Relaxed structures: P42/mnm FeF2(101) on P3121 Te(10-10)

1 cell of FeF2(101) on 1 of Te(10-10), with [010] along [1-210]; the film is strained by +4.5% and −3.3% in the plane and −0.5% along its normal. The learned potential PET-MAD placed the film on the substrate, for up to three pairs of terminations. DFT then relaxed up to 6 Å on each side of the interface, with the rest of the substrate held and the rest of the film rigid, and the same atoms of each slab alone.

The interface (36 F, 18 Fe and 18 Te atoms), relaxed in r2SCAN+rVV10:
72
Lattice="4.4666 0 0 0 5.9503 0 0 0 60.48" pbc="T T F"
Te 2.749 5.838 7.234
Te 1.069 1.902 8.146
Te 2.817 3.876 9.258
Te 0.573 5.936 11.154
Te 3.282 1.983 12.167
Te 0.592 3.967 13.194
Te 2.826 0 15.009
Te 1.048 1.983 16.036
Te 2.826 3.967 17.062
Te 0.592 0 18.878
Te 3.282 1.983 19.904
Te 0.592 3.967 20.93
Te 2.826 0 22.746
Te 1.048 1.983 23.772
Te 2.808 3.974 24.808
Te 0.513 0.096 26.619
Te 3.227 2.025 27.638
Te 0.472 4.02 28.664
F 2.319 5.701 30.498
F 2.63 2.672 30.662
Fe 3.593 4.389 31.167
Fe 1.467 1.352 31.331
F 0.064 0.184 32.041
F 0.4 3.147 32.09
F 2.662 4.573 33.106
F 2.266 1.578 33.226
Fe 3.613 0.325 33.943
Fe 1.356 3.331 33.938
F 0.077 2.054 34.78
F 0.427 5.028 34.774
F 2.656 0.537 35.813
F 2.321 3.511 35.812
Fe 3.606 2.258 36.647
Fe 1.372 5.234 36.647
F 0.422 1.004 37.483
F 0.089 3.978 37.481
F 2.656 2.572 38.5
F 2.321 5.547 38.499
Fe 1.372 1.319 39.334
Fe 3.606 4.294 39.334
F 0.089 0.063 40.169
F 0.422 3.039 40.17
F 2.321 1.632 41.187
F 2.656 4.608 41.187
Fe 3.606 0.379 42.021
Fe 1.372 3.355 42.021
F 0.089 2.099 42.856
F 0.422 5.075 42.857
F 2.656 0.694 43.875
F 2.321 3.668 43.874
Fe 3.606 2.415 44.708
Fe 1.372 5.391 44.709
F 0.422 1.161 45.544
F 0.089 4.135 45.543
F 2.656 2.73 46.562
F 2.321 5.704 46.561
Fe 1.372 1.476 47.396
Fe 3.606 4.451 47.395
F 0.089 0.22 48.23
F 0.422 3.197 48.231
F 2.317 1.634 49.178
F 2.662 4.609 49.178
Fe 3.557 0.292 50.006
Fe 1.423 3.268 50.006
F 0.096 1.929 50.728
F 0.421 4.907 50.728
F 2.654 0.399 51.831
F 2.328 3.376 51.83
Fe 3.798 2.211 52.541
Fe 1.183 5.185 52.544
F 0.386 0.819 53.358
F 0.126 3.796 53.359

The strained slab of P42/mnm FeF2(101) alone (36 F and 18 Fe atoms), relaxed in r2SCAN+rVV10:
54
Lattice="4.4666 0 0 0 5.9503 0 0 0 35.84" pbc="T T F"
F 2.637 2.595 6.415
F 2.338 5.568 6.418
Fe 1.512 1.269 7.21
Fe 3.464 4.243 7.213
F 0.094 0.108 7.959
F 0.414 3.079 7.961
F 2.313 1.552 9.096
F 2.659 4.528 9.097
Fe 3.633 0.274 9.852
Fe 1.34 3.249 9.853
F 0.087 1.964 10.685
F 0.422 4.941 10.684
F 2.654 0.385 11.712
F 2.318 3.36 11.711
Fe 3.603 2.107 12.546
Fe 1.369 5.082 12.546
F 0.419 0.852 13.382
F 0.087 3.827 13.381
F 2.654 2.421 14.4
F 2.318 5.395 14.399
Fe 1.369 1.168 15.233
Fe 3.603 4.142 15.233
F 0.419 2.888 16.069
F 0.087 5.862 16.068
F 2.318 1.481 17.086
F 2.654 4.457 17.087
Fe 3.603 0.228 17.92
Fe 1.369 3.204 17.921
F 0.087 1.948 18.755
F 0.419 4.924 18.756
F 2.654 0.543 19.774
F 2.318 3.517 19.773
Fe 3.603 2.264 20.608
Fe 1.369 5.24 20.608
F 0.419 1.01 21.443
F 0.087 3.984 21.442
F 2.654 2.578 22.461
F 2.318 5.553 22.46
Fe 1.369 1.325 23.295
Fe 3.603 4.3 23.295
F 0.087 0.069 24.129
F 0.419 3.045 24.131
F 2.314 1.483 25.077
F 2.66 4.458 25.077
Fe 3.554 0.141 25.905
Fe 1.421 3.116 25.906
F 0.094 1.778 26.627
F 0.419 4.756 26.627
F 2.651 0.247 27.73
F 2.326 3.225 27.729
Fe 3.796 2.059 28.441
Fe 1.18 5.034 28.443
F 0.384 0.668 29.257
F 0.123 3.645 29.258
